Relaxed crystal structures

Mg2Sn3O8 (P63mc), relaxed in r2SCAN+U:
{"group": "P6_3mc", "cell": {"a": 6.245, "c": 9.33}, "sites": [["Mg", "2b", "1/3", "2/3", 0], ["Mg", "2b", "1/3", "2/3", 0.3733], ["Sn", "6c", 0.1644, 0.8356, 0.6597], ["O", "2a", 0, 0, 0.0455], ["O", "2b", "1/3", "2/3", 0.7798], ["O", "6c", 0.1692, 0.8308, 0.2618], ["O", "6c", 0.4817, 0.5183, 0.5326]]}

Mg2Ti3O8 (P63mc), relaxed in r2SCAN+U:
{"group": "P6_3mc", "cell": {"a": 5.93, "c": 9.329}, "sites": [["Mg", "2b", "1/3", "2/3", 0], ["Mg", "2b", "1/3", "2/3", 0.392], ["Ti", "6c", 0.1629, 0.8371, 0.6721], ["O", "2a", 0, 0, 0.0646], ["O", "2b", "1/3", "2/3", 0.785], ["O", "6c", 0.1635, 0.8365, 0.2707], ["O", "6c", 0.4811, 0.5189, 0.5496]]}

Sr2Mo3O8 (P63mc), relaxed in r2SCAN+U:
{"group": "P6_3mc", "cell": {"a": 5.889, "c": 11.725}, "sites": [["Sr", "2b", "1/3", "2/3", 0], ["Sr", "2b", "1/3", "2/3", 0.4496], ["Mo", "6c", 0.1458, 0.8542, 0.7094], ["O", "2a", 0, 0, 0.0841], ["O", "2b", "1/3", "2/3", 0.7971], ["O", "6c", 0.1574, 0.8426, 0.3124], ["O", "6c", 0.4854, 0.5146, 0.619]]}

Zn2Ti3O8 (P63mc), relaxed in r2SCAN+U:
{"group": "P6_3mc", "cell": {"a": 5.932, "c": 9.325}, "sites": [["Zn", "2b", "1/3", "2/3", 0], ["Zn", "2b", "1/3", "2/3", 0.3867], ["Ti", "6c", 0.1625, 0.8375, 0.6735], ["O", "2a", 0, 0, 0.0662], ["O", "2b", "1/3", "2/3", 0.7845], ["O", "6c", 0.1622, 0.8378, 0.273], ["O", "6c", 0.4824, 0.5176, 0.5511]]}

HfO2 (P21/c), relaxed in r2SCAN+U:
{"group": "P2_1/c", "cell": {"a": 5.115, "b": 5.181, "c": 5.297, "beta": 99.48}, "sites": [["Hf", "4e", 0.2762, 0.0419, 0.2082], ["O", "4e", 0.0697, 0.3331, 0.3445], ["O", "4e", 0.4481, 0.7576, 0.4784]]}
